Relaxed surfaces of Ti5N2 (C2/c)

Miller indices refer to the conventional cell with roughly a = 13.3 Å, b = 5.0 Å, c = 5.8 Å, beta = 104.3°. A slab's termination, or an adsorbate's site, needn't be the most stable one. Unless it was free, the lattice is the bulk crystal's, which may come from another functional.

A (100) slab with Ti32 beyond the crystal's formula (8 N and 52 Ti atoms), relaxed in r2SCAN:
60
Lattice="5.7289 0 0 0 9.9736 0 0 0 31.3822" pbc="T T F"
Ti 2.353 7.134 7.804
Ti 5.222 7.831 7.805
Ti 0.225 0.208 8.8
Ti 3.09 4.782 8.801
Ti 0.249 5.418 8.774
Ti 3.109 9.547 8.771
Ti 3.981 2.107 10.068
Ti 1.118 2.883 10.065
Ti 3.961 7.113 10.074
Ti 1.097 7.851 10.078
Ti 1.789 0.387 11.11
Ti 4.654 4.605 11.113
Ti 1.784 5.326 11.112
Ti 4.648 9.634 11.109
Ti 5.531 2.224 12.533
Ti 2.665 2.767 12.532
Ti 5.545 7.2 12.574
Ti 2.681 7.754 12.575
Ti 3.702 0.287 13.737
Ti 0.839 4.699 13.742
Ti 3.704 5.272 13.728
Ti 0.838 9.688 13.72
N 5.393 1.259 14.388
N 2.53 3.731 14.397
N 5.397 6.239 14.41
N 2.531 8.718 14.401
Ti 1.345 2.2 15.12
Ti 4.209 2.787 15.123
Ti 1.345 7.192 15.139
Ti 4.21 7.768 15.136
Ti 5.298 0.289 16.243
Ti 2.433 9.685 16.246
Ti 2.434 4.693 16.259
Ti 5.298 5.28 16.263
N 1.246 1.241 16.973
N 4.113 3.749 16.985
N 1.25 6.221 16.994
N 4.112 8.736 16.981
Ti 0.076 2.781 17.64
Ti 2.941 7.193 17.646
Ti 2.939 2.208 17.654
Ti 0.076 7.766 17.662
Ti 1.099 0.28 18.808
Ti 3.978 4.713 18.85
Ti 1.112 5.256 18.849
Ti 3.962 9.7 18.807
Ti 4.859 2.154 20.27
Ti 1.99 2.875 20.269
Ti 4.854 7.093 20.272
Ti 1.995 7.82 20.273
Ti 2.682 0.367 21.309
Ti 5.525 4.597 21.317
Ti 2.662 5.373 21.315
Ti 5.546 9.603 21.304
Ti 0.665 2.063 22.608
Ti 3.553 2.698 22.581
Ti 0.69 7.273 22.582
Ti 3.534 7.907 22.611
Ti 4.291 0.346 23.578
Ti 1.421 9.622 23.577

A (100) slab with Ti10 beyond the crystal's formula (12 N and 40 Ti atoms), relaxed in r2SCAN:
52
Lattice="5.7289 0 0 0 9.9736 0 0 0 27.5635" pbc="T T F"
Ti 1.385 4.751 7.595
Ti 4.249 5.223 7.595
Ti 2.33 2.223 8.576
Ti 5.195 7.75 8.576
Ti 5.252 2.838 8.679
Ti 2.388 7.136 8.679
N 1.254 3.741 9.316
N 4.118 6.232 9.316
Ti 0.174 0.308 10.04
Ti 2.981 4.654 10.018
Ti 0.117 5.32 10.018
Ti 3.039 9.665 10.04
Ti 1.135 2.822 11.138
Ti 4 7.152 11.138
Ti 4.029 2.173 11.17
Ti 1.165 7.8 11.17
N 0.02 1.287 11.886
N 2.862 3.694 11.888
N 5.726 6.279 11.888
N 2.885 8.686 11.886
Ti 1.705 0.286 12.442
Ti 4.57 9.688 12.442
Ti 4.571 4.69 12.486
Ti 1.707 5.284 12.486
Ti 5.556 2.15 13.782
Ti 2.692 2.841 13.782
Ti 5.556 7.133 13.782
Ti 2.692 7.823 13.782
Ti 3.678 0.286 15.122
Ti 0.812 4.69 15.078
Ti 3.677 5.284 15.078
Ti 0.814 9.688 15.122
N 5.363 1.287 15.677
N 2.522 3.694 15.676
N 5.386 6.279 15.676
N 2.499 8.686 15.677
Ti 1.354 2.173 16.394
Ti 4.248 2.822 16.426
Ti 1.384 7.152 16.426
Ti 4.219 7.8 16.394
Ti 5.209 0.308 17.524
Ti 2.403 4.654 17.545
Ti 5.267 5.32 17.545
Ti 2.345 9.665 17.524
N 4.13 3.741 18.248
N 1.266 6.232 18.248
Ti 0.131 2.838 18.884
Ti 2.996 7.136 18.884
Ti 3.053 2.223 18.988
Ti 0.189 7.75 18.988
Ti 3.999 4.751 19.968
Ti 1.134 5.223 19.968

A (100) slab with Ti10 beyond the crystal's formula (4 N and 20 Ti atoms), relaxed in r2SCAN:
24
Lattice="4.9868 0 0 0 5.7289 0 0 0 26.4374" pbc="T T F"
Ti 0.522 2.485 7.799
Ti 4.464 5.349 7.799
Ti 1.948 0.088 8.695
Ti 3.038 2.953 8.695
Ti 4.749 1.083 10.09
Ti 0.238 3.948 10.09
Ti 2.217 2.101 11.235
Ti 2.769 4.965 11.235
N 3.74 0.924 11.93
N 1.247 3.789 11.93
Ti 4.713 2.602 12.664
Ti 0.274 5.466 12.664
Ti 2.767 0.832 13.773
Ti 2.22 3.696 13.773
N 3.74 2.509 14.507
N 1.246 5.373 14.507
Ti 0.276 1.333 15.202
Ti 4.711 4.197 15.202
Ti 2.731 2.35 16.347
Ti 2.255 5.215 16.347
Ti 4.442 0.48 17.742
Ti 0.545 3.345 17.742
Ti 1.971 0.948 18.638
Ti 3.016 3.813 18.638

A (100) slab with Ti2 beyond the crystal's formula (8 N and 22 Ti atoms), relaxed in r2SCAN:
30
Lattice="4.9868 0 0 0 5.7289 0 0 0 27.5635" pbc="T T F"
Ti 0.236 1.355 7.557
Ti 4.751 4.219 7.557
Ti 2.805 2.447 8.618
Ti 2.182 5.312 8.618
N 1.242 1.262 9.271
N 3.745 4.126 9.271
Ti 4.67 0.092 9.996
Ti 0.317 2.956 9.996
Ti 2.179 1.159 11.119
Ti 2.808 4.023 11.119
N 1.287 2.86 11.872
N 3.699 5.724 11.872
Ti 4.695 1.692 12.478
Ti 0.292 4.556 12.478
Ti 2.153 2.692 13.782
Ti 2.833 5.556 13.782
Ti 0.292 0.827 15.085
Ti 4.695 3.692 15.085
N 1.287 2.523 15.691
N 3.699 5.388 15.691
Ti 2.808 1.36 16.444
Ti 2.179 4.225 16.444
Ti 0.317 2.428 17.567
Ti 4.67 5.292 17.567
N 3.745 1.258 18.293
N 1.242 4.122 18.293
Ti 2.182 0.072 18.945
Ti 2.805 2.936 18.945
Ti 4.751 1.164 20.007
Ti 0.236 4.029 20.007

A (100) slab with Ti4 beyond the crystal's formula (8 N and 24 Ti atoms), relaxed in r2SCAN:
32
Lattice="4.9868 0 0 0 5.7289 0 0 0 28.6897" pbc="T T F"
Ti 4.695 0.181 7.496
Ti 0.292 3.045 7.496
Ti 2.113 1.185 8.623
Ti 2.874 4.049 8.623
N 3.71 0.055 9.23
N 1.277 2.919 9.23
Ti 4.634 1.782 9.825
Ti 0.352 4.647 9.825
Ti 2.108 2.72 11.136
Ti 2.878 5.585 11.136
Ti 0.319 0.801 12.439
Ti 4.668 3.666 12.439
N 1.273 2.515 13.051
N 3.714 5.38 13.051
Ti 2.831 1.371 13.766
Ti 2.155 4.235 13.766
Ti 0.338 2.408 14.923
Ti 4.649 5.272 14.923
N 3.766 1.264 15.639
N 1.22 4.128 15.639
Ti 2.175 0.113 16.25
Ti 2.812 2.978 16.25
Ti 4.602 1.058 17.553
Ti 0.385 3.923 17.553
Ti 2.141 1.996 18.864
Ti 2.846 4.861 18.864
N 3.771 0.859 19.46
N 1.216 3.724 19.46
Ti 4.606 2.594 20.066
Ti 0.38 5.459 20.066
Ti 2.786 0.733 21.193
Ti 2.201 3.598 21.193

A (100) slab with Ti27 beyond the crystal's formula (10 N and 52 Ti atoms), relaxed in r2SCAN:
62
Lattice="5.7289 0 0 0 9.9736 0 0 0 31.3822" pbc="T T F"
Ti 2.362 7.18 7.75
Ti 5.254 7.97 7.703
Ti 3.095 9.622 8.749
Ti 0.213 0.278 8.801
Ti 2.996 4.79 8.797
Ti 0.197 5.528 8.76
Ti 3.979 2.165 10.041
Ti 1.155 2.897 10.03
Ti 3.967 7.172 10.032
Ti 1.131 7.906 10.021
N 0.021 6.273 10.656
Ti 1.788 0.425 11.104
Ti 1.798 5.374 11.148
Ti 4.622 9.707 11.12
Ti 4.592 4.65 11.151
Ti 5.537 2.228 12.525
Ti 2.681 2.786 12.525
Ti 5.539 7.115 12.516
Ti 2.738 7.794 12.55
Ti 0.823 9.686 13.707
Ti 3.693 0.306 13.753
Ti 0.822 4.683 13.777
Ti 3.684 5.285 13.751
N 5.394 1.261 14.387
N 2.524 3.726 14.402
N 5.394 6.253 14.411
N 2.521 8.719 14.39
Ti 1.355 2.183 15.113
Ti 4.218 2.801 15.115
Ti 1.357 7.18 15.139
Ti 4.22 7.787 15.132
Ti 5.286 0.3 16.243
Ti 2.425 4.679 16.268
Ti 5.288 5.297 16.269
Ti 2.423 9.666 16.251
N 1.249 1.227 16.971
N 4.119 3.754 16.98
N 1.249 6.219 16.996
N 4.122 8.735 16.993
Ti 2.959 2.195 17.631
Ti 0.092 2.797 17.605
Ti 2.95 7.174 17.629
Ti 0.091 7.768 17.675
Ti 3.906 9.659 18.832
Ti 1.104 0.365 18.866
Ti 3.962 4.694 18.857
Ti 1.106 5.252 18.857
Ti 4.845 2.106 20.234
Ti 2.051 2.831 20.231
Ti 4.855 7.055 20.278
Ti 2.021 7.746 20.262
N 0.894 1.207 20.727
Ti 2.664 5.315 21.341
Ti 2.677 0.308 21.35
Ti 5.488 4.583 21.352
Ti 5.512 9.548 21.361
Ti 0.717 1.952 22.622
Ti 3.647 2.69 22.585
Ti 0.702 7.202 22.581
Ti 3.548 7.832 22.633
Ti 4.281 0.301 23.633
Ti 1.389 9.484 23.679

A (100) slab with Ti20 beyond the crystal's formula (8 N and 40 Ti atoms), relaxed in r2SCAN:
48
Lattice="5.7289 0 0 0 9.9736 0 0 0 27.5635" pbc="T T F"
Ti 1.608 4.581 7.752
Ti 4.472 5.393 7.752
Ti 2.329 2.104 8.757
Ti 5.251 2.991 8.759
Ti 2.386 6.983 8.759
Ti 5.194 7.87 8.757
Ti 0.24 0.4 10.025
Ti 3.141 4.553 10.018
Ti 0.277 5.421 10.018
Ti 3.104 9.574 10.025
Ti 3.984 2.121 11.237
Ti 1.152 2.849 11.223
Ti 4.016 7.125 11.223
Ti 1.12 7.853 11.237
N 0.041 1.284 11.881
N 2.908 3.723 11.916
N 0.044 6.251 11.916
N 2.906 8.69 11.881
Ti 1.78 0.33 12.447
Ti 4.645 9.643 12.447
Ti 4.665 4.641 12.468
Ti 1.801 5.333 12.468
Ti 5.556 2.09 13.782
Ti 2.692 2.864 13.782
Ti 5.556 7.11 13.782
Ti 2.692 7.884 13.782
Ti 3.603 0.33 15.116
Ti 0.718 4.641 15.095
Ti 3.583 5.333 15.095
Ti 0.739 9.643 15.116
N 2.475 3.723 15.648
N 5.34 6.251 15.648
N 5.342 1.284 15.683
N 2.478 8.69 15.683
Ti 1.4 2.121 16.326
Ti 4.232 2.849 16.34
Ti 1.367 7.125 16.34
Ti 4.264 7.853 16.326
Ti 5.144 0.4 17.539
Ti 2.242 4.553 17.545
Ti 5.107 5.421 17.545
Ti 2.279 9.574 17.539
Ti 3.054 2.104 18.806
Ti 0.133 2.991 18.804
Ti 2.997 6.983 18.804
Ti 0.19 7.87 18.806
Ti 3.776 4.581 19.812
Ti 0.912 5.393 19.812

A (100) slab with Ti19 beyond the crystal's formula (10 N and 44 Ti atoms), relaxed in r2SCAN:
54
Lattice="4.9868 0 0 0 11.4577 0 0 0 27.5635" pbc="T T F"
Ti 0.384 7.185 7.621
Ti 4.703 10.069 7.585
Ti 0.414 1.542 7.699
Ti 4.59 4.42 7.683
Ti 3.001 2.318 8.686
Ti 1.988 5.149 8.682
Ti 2.975 8.028 8.682
Ti 2.13 11.021 8.652
N 3.723 9.869 9.282
Ti 4.618 0.168 9.987
Ti 0.337 3.087 10.009
Ti 4.648 5.941 10.01
Ti 0.346 8.778 10.025
Ti 2.166 1.167 11.193
Ti 2.827 4.033 11.232
Ti 2.158 6.887 11.224
Ti 2.865 9.739 11.153
N 3.707 0.025 11.88
N 1.27 2.891 11.883
N 3.716 5.764 11.894
N 1.303 8.634 11.886
Ti 4.665 1.752 12.454
Ti 0.326 4.623 12.464
Ti 4.671 7.489 12.459
Ti 0.325 10.34 12.475
Ti 2.129 2.688 13.776
Ti 2.857 5.56 13.787
Ti 2.121 8.414 13.781
Ti 2.865 11.292 13.783
Ti 0.316 0.759 15.105
Ti 4.661 3.625 15.099
Ti 0.321 6.496 15.109
Ti 4.662 9.366 15.088
N 1.271 2.484 15.669
N 3.717 5.357 15.68
N 1.28 8.223 15.683
N 3.684 11.072 15.678
Ti 2.829 1.361 16.34
Ti 2.159 4.215 16.332
Ti 2.82 7.081 16.371
Ti 2.122 9.967 16.411
Ti 4.64 10.927 17.539
Ti 0.339 2.307 17.553
Ti 4.649 5.161 17.554
Ti 0.369 8.08 17.576
N 1.264 9.837 18.282
Ti 2.012 0.22 18.882
Ti 2.998 3.099 18.882
Ti 1.986 5.93 18.878
Ti 2.857 8.685 18.911
Ti 4.603 1.063 19.942
Ti 0.396 3.828 19.881
Ti 4.572 6.706 19.865
Ti 0.283 9.637 19.978

A (100) slab with Ti14 beyond the crystal's formula (4 N and 24 Ti atoms), relaxed in r2SCAN:
28
Lattice="4.9868 0 0 0 5.7289 0 0 0 28.6897" pbc="T T F"
Ti 4.721 0.219 7.521
Ti 0.265 3.083 7.521
Ti 2.111 1.136 8.733
Ti 2.876 4.001 8.733
Ti 4.646 1.757 9.758
Ti 0.341 4.621 9.758
Ti 2.244 2.664 11.208
Ti 2.743 5.528 11.208
Ti 0.284 0.843 12.395
Ti 4.703 3.708 12.395
N 1.258 2.53 13.048
N 3.729 5.394 13.048
Ti 2.785 1.343 13.783
Ti 2.202 4.208 13.783
Ti 0.291 2.435 14.907
Ti 4.696 5.3 14.907
N 3.751 1.249 15.641
N 1.235 4.113 15.641
Ti 2.21 0.071 16.294
Ti 2.777 2.935 16.294
Ti 4.737 1.115 17.481
Ti 0.25 3.979 17.481
Ti 2.152 2.022 18.932
Ti 2.834 4.886 18.932
Ti 4.604 2.642 19.957
Ti 0.382 5.507 19.957
Ti 2.759 0.695 21.168
Ti 2.228 3.56 21.168

A (100) slab with Ti12 beyond the crystal's formula (4 N and 22 Ti atoms), relaxed in r2SCAN:
26
Lattice="4.9868 0 0 0 5.7289 0 0 0 27.5635" pbc="T T F"
Ti 0.495 1.623 7.733
Ti 4.492 4.488 7.733
Ti 3.039 2.142 8.661
Ti 1.948 5.006 8.661
Ti 4.7 0.231 10.027
Ti 0.287 3.095 10.027
Ti 2.157 1.176 11.225
Ti 2.83 4.04 11.225
N 3.717 0.037 11.882
N 1.27 2.901 11.882
Ti 4.655 1.772 12.469
Ti 0.332 4.636 12.469
Ti 2.11 2.692 13.782
Ti 2.877 5.556 13.782
Ti 0.332 0.747 15.095
Ti 4.655 3.612 15.095
N 1.27 2.482 15.681
N 3.717 5.347 15.681
Ti 2.83 1.343 16.338
Ti 2.157 4.208 16.338
Ti 0.287 2.288 17.536
Ti 4.7 5.153 17.536
Ti 1.948 0.377 18.903
Ti 3.039 3.242 18.903
Ti 4.492 0.896 19.831
Ti 0.495 3.76 19.831

A (100) slab with Ti23 beyond the crystal's formula (10 N and 48 Ti atoms), relaxed in r2SCAN:
58
Lattice="5.7289 0 0 0 9.9736 0 0 0 30.1766" pbc="T T F"
Ti 3.208 7.109 7.668
Ti 0.352 7.847 7.763
Ti 1.035 0.368 8.843
Ti 4.013 4.684 8.823
Ti 3.999 9.557 8.81
Ti 1.248 5.463 8.89
Ti 4.789 7.093 9.95
Ti 4.938 2.128 9.972
Ti 2.064 2.918 9.969
Ti 1.945 7.924 10.016
N 3.776 8.752 10.661
Ti 2.684 0.386 11.298
Ti 5.582 4.624 11.281
Ti 2.746 5.295 11.331
Ti 5.541 9.607 11.3
Ti 0.833 2.183 12.508
Ti 3.712 2.812 12.524
Ti 3.654 7.857 12.504
Ti 0.812 7.132 12.559
N 2.551 1.276 13.182
N 5.428 3.727 13.187
N 2.563 6.264 13.198
N 5.403 8.714 13.188
Ti 1.41 9.651 13.749
Ti 4.271 0.339 13.801
Ti 1.417 4.661 13.767
Ti 4.286 5.313 13.752
Ti 2.34 2.112 15.076
Ti 5.226 2.858 15.079
Ti 2.331 7.115 15.097
Ti 5.217 7.861 15.1
Ti 0.419 0.323 16.428
Ti 3.271 4.661 16.425
Ti 0.412 5.313 16.409
Ti 3.286 9.635 16.376
N 2.154 1.26 16.989
N 4.995 3.71 16.978
N 2.129 6.247 16.989
N 5.006 8.697 16.995
Ti 1.017 2.842 17.617
Ti 3.904 2.116 17.673
Ti 3.845 7.161 17.652
Ti 0.995 7.791 17.669
Ti 4.812 4.679 18.845
Ti 2.017 0.367 18.877
Ti 1.975 5.349 18.896
Ti 4.874 9.588 18.879
N 3.781 1.222 19.516
Ti 5.612 2.05 20.161
Ti 2.769 2.881 20.227
Ti 5.493 7.056 20.208
Ti 2.619 7.846 20.205
Ti 0.581 4.511 21.286
Ti 0.794 9.606 21.333
Ti 3.558 0.416 21.367
Ti 3.544 5.289 21.354
Ti 1.477 2.127 22.414
Ti 4.35 2.864 22.508

A (100) slab with Ti28 beyond the crystal's formula (8 N and 48 Ti atoms), relaxed in r2SCAN:
56
Lattice="5.7289 0 0 0 9.9736 0 0 0 30.1766" pbc="T T F"
Ti 3.185 7.149 7.788
Ti 0.32 7.812 7.788
Ti 1.144 0.331 8.847
Ti 4.008 4.656 8.847
Ti 1.236 5.452 8.907
Ti 4.101 9.508 8.907
Ti 4.902 2.059 10.022
Ti 2.038 2.927 10.022
Ti 4.735 7.054 10.014
Ti 1.871 7.906 10.014
Ti 2.732 0.385 11.29
Ti 5.596 4.602 11.29
Ti 2.751 5.325 11.318
Ti 5.616 9.635 11.318
Ti 0.833 2.161 12.538
Ti 3.697 2.826 12.538
Ti 0.8 7.125 12.582
Ti 3.664 7.836 12.582
N 2.568 1.264 13.186
N 5.432 3.723 13.186
N 2.555 6.246 13.195
N 5.419 8.715 13.195
Ti 4.298 0.342 13.774
Ti 1.433 4.645 13.774
Ti 4.301 5.323 13.755
Ti 1.437 9.638 13.755
Ti 2.353 2.108 15.081
Ti 5.217 2.879 15.081
Ti 2.34 7.095 15.096
Ti 5.204 7.866 15.096
Ti 0.392 0.336 16.421
Ti 3.256 4.651 16.421
Ti 0.395 5.329 16.403
Ti 3.26 9.631 16.403
N 2.138 1.259 16.982
N 5.003 3.728 16.982
N 2.125 6.251 16.991
N 4.989 8.71 16.991
Ti 3.893 2.138 17.594
Ti 1.029 2.849 17.594
Ti 3.86 7.148 17.639
Ti 0.996 7.813 17.639
Ti 1.942 0.339 18.858
Ti 4.806 4.648 18.858
Ti 1.961 5.371 18.887
Ti 4.826 9.589 18.887
Ti 5.687 2.068 20.162
Ti 2.822 2.919 20.162
Ti 5.52 7.046 20.155
Ti 2.655 7.914 20.155
Ti 3.457 0.465 21.27
Ti 0.592 4.521 21.27
Ti 3.549 5.318 21.33
Ti 0.685 9.642 21.33
Ti 1.508 2.162 22.389
Ti 4.372 2.825 22.389

A (100) slab with Ti18 beyond the crystal's formula (4 N and 28 Ti atoms), relaxed in r2SCAN:
32
Lattice="4.9868 0 0 0 5.7289 0 0 0 31.3822" pbc="T T F"
Ti 2.885 2.365 7.726
Ti 2.102 5.229 7.726
Ti 4.526 0.274 8.768
Ti 0.46 3.138 8.768
Ti 2.118 1.043 9.998
Ti 2.869 3.908 9.998
Ti 4.619 1.911 11.171
Ti 0.368 4.775 11.171
Ti 2.146 2.699 12.542
Ti 2.841 5.564 12.542
Ti 0.313 0.807 13.737
Ti 4.674 3.672 13.737
N 1.256 2.531 14.407
N 3.731 5.395 14.407
Ti 2.804 1.361 15.122
Ti 2.182 4.226 15.122
Ti 0.311 2.418 16.261
Ti 4.676 5.282 16.261
N 3.749 1.248 16.976
N 1.238 4.112 16.976
Ti 2.18 0.107 17.645
Ti 2.806 2.972 17.645
Ti 4.639 1.079 18.84
Ti 0.347 3.944 18.84
Ti 2.125 1.868 20.211
Ti 2.862 4.733 20.211
Ti 4.611 2.735 21.384
Ti 0.376 5.6 21.384
Ti 2.954 0.64 22.614
Ti 2.033 3.505 22.614
Ti 0.392 1.414 23.657
Ti 4.595 4.279 23.657

A (510) slab with N added as an adsorbate (17 N and 40 Ti atoms), relaxed in RPBE with the first 41 atoms held:
57
Lattice="5.7869 0 0 -1.6385 14.1782 0 0 0 23.9435" pbc="T T F"
N 1.375 1.676 6.996
Ti 0.456 3.463 7.028
N 4.472 4.124 6.991
Ti 5.364 0.658 7.235
Ti 2.091 9.101 7.246
N 3.809 10.244 7.162
Ti 1.033 6.402 7.326
Ti 2.752 11.986 7.307
Ti 3.165 2.733 7.42
Ti 2.452 0.027 7.504
Ti 3.856 5.866 7.496
Ti -0.807 8.605 7.465
Ti -0.235 11.335 7.593
N 2.57 13.668 8.444
N 0.898 8.017 8.5
Ti 1.115 1.867 9.286
Ti 1.972 4.649 9.324
Ti 3.696 10.246 9.448
Ti -1.427 13.14 9.374
Ti 4.949 4.038 9.527
N 3.777 5.757 9.528
Ti 2.621 7.49 9.549
N -0.332 11.384 9.647
Ti 3.957 1.102 9.744
Ti 1.437 12.481 9.709
Ti -0.29 6.937 9.827
Ti 0.788 9.648 9.763
N 0.836 3.452 10.627
N 2.545 9.181 10.817
Ti 3.671 5.697 11.616
Ti 1.944 0.153 11.734
Ti 2.593 2.986 11.68
Ti -0.576 11.532 11.699
N 3.713 1.25 11.797
Ti 0.761 5.144 11.895
N -0.395 6.877 11.915
Ti 4.22 8.596 11.917
Ti 5.472 2.387 11.996
Ti 1.409 7.985 12.119
Ti 3.17 13.672 12.07
Ti 2.266 10.766 12.158
N 2.506 4.676 12.988
N -0.855 13.143 12.997
Ti 3.622 1.307 13.851
Ti 4.214 4.04 13.948
Ti 2.639 6.493 14.036
Ti -0.271 6.745 13.962
Ti 0.849 12.612 13.968
Ti 0.633 0.669 14.132
Ti 0.058 9.679 14.089
Ti 1.293 3.595 14.199
N 4.255 8.136 14.249
Ti 3.743 12.017 14.209
N 5.386 2.405 14.274
N 1.287 8.01 14.387
N 1.894 11.021 14.416
Ti 2.769 9.279 14.513

A (510) slab (16 N and 40 Ti atoms), relaxed in RPBE with the first 41 atoms held:
56
Lattice="5.7869 0 0 -1.6385 14.1782 0 0 0 23.9435" pbc="T T F"
N 1.375 1.676 6.996
Ti 0.456 3.463 7.028
N 4.472 4.124 6.991
Ti 5.364 0.658 7.235
Ti 2.091 9.101 7.246
N 3.809 10.244 7.162
Ti 1.033 6.402 7.326
Ti 2.752 11.986 7.307
Ti 3.165 2.733 7.42
Ti 2.452 0.027 7.504
Ti 3.856 5.866 7.496
Ti -0.807 8.605 7.465
Ti -0.235 11.335 7.593
N 2.57 13.668 8.444
N 0.898 8.017 8.5
Ti 1.115 1.867 9.286
Ti 1.972 4.649 9.324
Ti 3.696 10.246 9.448
Ti -1.427 13.14 9.374
Ti 4.949 4.038 9.527
N 3.777 5.757 9.528
Ti 2.621 7.49 9.549
N -0.332 11.384 9.647
Ti 3.957 1.102 9.744
Ti 1.437 12.481 9.709
Ti -0.29 6.937 9.827
Ti 0.788 9.648 9.763
N 0.836 3.452 10.627
N 2.545 9.181 10.817
Ti 3.671 5.697 11.616
Ti 1.944 0.153 11.734
Ti 2.593 2.986 11.68
Ti -0.576 11.532 11.699
N 3.713 1.25 11.797
Ti 0.761 5.144 11.895
N -0.395 6.877 11.915
Ti 4.22 8.596 11.917
Ti 5.472 2.387 11.996
Ti 1.409 7.985 12.119
Ti 3.17 13.672 12.07
Ti 2.266 10.766 12.158
N 2.483 4.617 12.944
N -0.828 13.144 13
Ti 3.616 1.301 13.85
Ti -0.475 6.77 13.949
Ti 0.93 12.608 13.939
Ti 4.188 4.03 13.977
Ti 0.218 9.9 14.025
Ti 0.629 0.647 14.137
Ti 2.348 6.232 14.117
Ti 1.292 3.53 14.198
Ti 3.805 11.974 14.207
N 5.359 2.39 14.281
N 4.694 8.512 14.449
Ti 2.922 9.17 14.415
N 2.007 10.96 14.447

A (100) slab (16 N and 40 Ti atoms), relaxed in RPBE:
56
Lattice="5.7869 0 0 0 10.0826 0 0 0 27.689" pbc="T T F"
Ti 1.374 4.873 7.617
Ti 4.268 5.209 7.617
Ti 2.503 2.338 8.649
Ti 5.396 7.745 8.649
Ti 5.333 2.859 8.709
Ti 2.439 7.223 8.709
N 4.134 1.222 9.179
N 1.241 8.861 9.179
N 1.272 3.808 9.337
N 4.165 6.274 9.337
Ti 0.07 0.313 9.989
Ti 2.963 9.769 9.989
Ti 3.001 4.722 10.083
Ti 0.108 5.361 10.083
Ti 4.054 2.211 11.172
Ti 1.162 2.832 11.177
Ti 4.056 7.251 11.177
Ti 1.16 7.871 11.172
N 5.773 1.281 11.886
N 2.879 8.802 11.886
N 2.889 3.737 11.953
N 5.783 6.346 11.953
Ti 1.692 0.29 12.503
Ti 4.586 9.793 12.503
Ti 4.623 4.734 12.55
Ti 1.729 5.349 12.55
Ti 5.595 2.145 13.845
Ti 2.702 2.844 13.845
Ti 5.595 7.239 13.845
Ti 2.702 7.938 13.845
Ti 0.781 4.734 15.139
Ti 3.674 5.349 15.139
Ti 3.711 0.29 15.186
Ti 0.817 9.793 15.186
N 2.514 3.737 15.736
N 5.407 6.346 15.736
N 5.417 1.281 15.803
N 2.524 8.802 15.803
Ti 1.349 2.211 16.517
Ti 4.241 2.832 16.512
Ti 1.347 7.251 16.512
Ti 4.243 7.871 16.517
Ti 2.402 4.722 17.606
Ti 5.295 5.361 17.606
Ti 5.333 0.313 17.7
Ti 2.44 9.769 17.7
N 4.131 3.808 18.352
N 1.238 6.274 18.352
N 1.269 1.222 18.51
N 4.163 8.861 18.51
Ti 2.901 2.338 19.04
Ti 0.07 2.859 18.98
Ti 2.964 7.223 18.98
Ti 0.007 7.745 19.04
Ti 4.029 4.873 20.072
Ti 1.136 5.209 20.072

A (100) slab with N added as an adsorbate (17 N and 40 Ti atoms), relaxed in RPBE with the first 42 atoms held:
57
Lattice="5.7869 0 0 0 10.0826 0 0 0 27.689" pbc="T T F"
Ti 1.374 4.873 6.367
Ti 4.268 5.209 6.367
Ti 2.503 2.338 7.399
Ti 5.396 7.745 7.399
Ti 5.333 2.859 7.459
Ti 2.439 7.223 7.459
N 4.134 1.222 7.929
N 1.241 8.861 7.929
N 1.272 3.808 8.087
N 4.165 6.274 8.087
Ti 0.07 0.313 8.739
Ti 2.963 9.769 8.739
Ti 3.001 4.722 8.833
Ti 0.108 5.361 8.833
Ti 4.054 2.211 9.922
Ti 1.162 2.832 9.927
Ti 4.056 7.251 9.927
Ti 1.16 7.871 9.922
N 5.773 1.281 10.636
N 2.879 8.802 10.636
N 2.889 3.737 10.703
N 5.783 6.346 10.703
Ti 1.692 0.29 11.253
Ti 4.623 4.734 11.3
Ti 1.729 5.349 11.3
Ti 4.586 9.793 11.253
Ti 5.595 2.145 12.595
Ti 2.702 2.844 12.595
Ti 5.595 7.239 12.595
Ti 2.702 7.938 12.595
Ti 3.711 0.29 13.936
Ti 0.781 4.734 13.889
Ti 3.674 5.349 13.889
Ti 0.817 9.793 13.936
N 2.514 3.737 14.486
N 5.407 6.346 14.486
N 5.417 1.281 14.553
N 2.524 8.802 14.553
Ti 1.349 2.211 15.267
Ti 4.241 2.832 15.262
Ti 1.347 7.251 15.262
Ti 4.243 7.871 15.267
Ti 5.327 0.339 16.448
Ti 2.346 4.676 16.421
Ti 5.262 5.391 16.377
Ti 2.43 9.745 16.44
N 4.195 3.753 17.093
N 1.223 6.315 17.109
N 1.273 1.198 17.239
N 4.147 8.891 17.251
Ti 3.002 7.21 17.726
Ti 0.031 7.84 17.733
Ti 2.955 2.242 17.769
Ti 0.227 2.917 17.759
N 1.962 3.747 18.629
Ti 3.886 4.744 18.815
Ti 1.039 5.43 18.915

A (112) slab (16 N and 40 Ti atoms), relaxed in RPBE:
56
Lattice="7.1566 0 0 -2.2263 11.4101 0 0 0 23.9601" pbc="T T F"
N 1.461 4.411 7.948
N 1.46 0.611 8.288
N 4.872 5.241 8.343
Ti 6.581 0.952 8.41
Ti 2.862 5.59 8.399
Ti 0.876 7.847 8.416
Ti -1.005 10.026 8.521
Ti 1.749 2.607 8.609
Ti 4.605 3.201 8.563
Ti -0.264 4.904 8.733
Ti 5.259 7.24 8.727
Ti 3.536 0.428 8.753
Ti 3.256 9.439 8.814
N 5.069 1.551 9.65
N -0.512 8.462 9.726
Ti 1.308 0.592 10.564
Ti 4.795 5.153 10.623
Ti 1.006 9.629 10.623
Ti 6.507 2.725 10.678
Ti 2.817 7.304 10.727
N -0.244 4.75 10.78
N 3.113 9.367 10.834
Ti 5.646 0.021 10.923
Ti -0.034 6.819 10.882
Ti 1.844 4.55 11.009
Ti 3.673 2.131 11.102
Ti 5.177 9.021 11.055
N -0.081 1.17 11.991
N 3.317 5.683 11.97
Ti -0.437 4.722 12.858
Ti 2.99 9.242 12.905
Ti 1.392 2.303 12.951
Ti 4.747 6.832 13.037
Ti 3.27 0.034 13.078
N 5.054 8.896 13.126
N 3.48 2.103 13.181
Ti -1.808 10.959 13.233
Ti 5.598 1.699 13.337
Ti 3.885 4.128 13.283
Ti 0.004 8.634 13.337
Ti 1.928 6.261 13.397
N 1.522 9.801 14.234
N 5.324 5.302 14.311
Ti 4.91 8.824 15.146
Ti 3.501 1.949 15.227
Ti -0.3 6.425 15.208
Ti 2.907 11.023 15.233
Ti 5.788 3.652 15.397
Ti 1.487 4.246 15.351
Ti 2.014 8.237 15.439
Ti 0.134 10.416 15.544
Ti 0.374 1.263 15.562
N 5.521 1.612 15.617
Ti 3.812 5.901 15.551
N 1.776 6.242 15.672
N 1.775 2.442 16.012
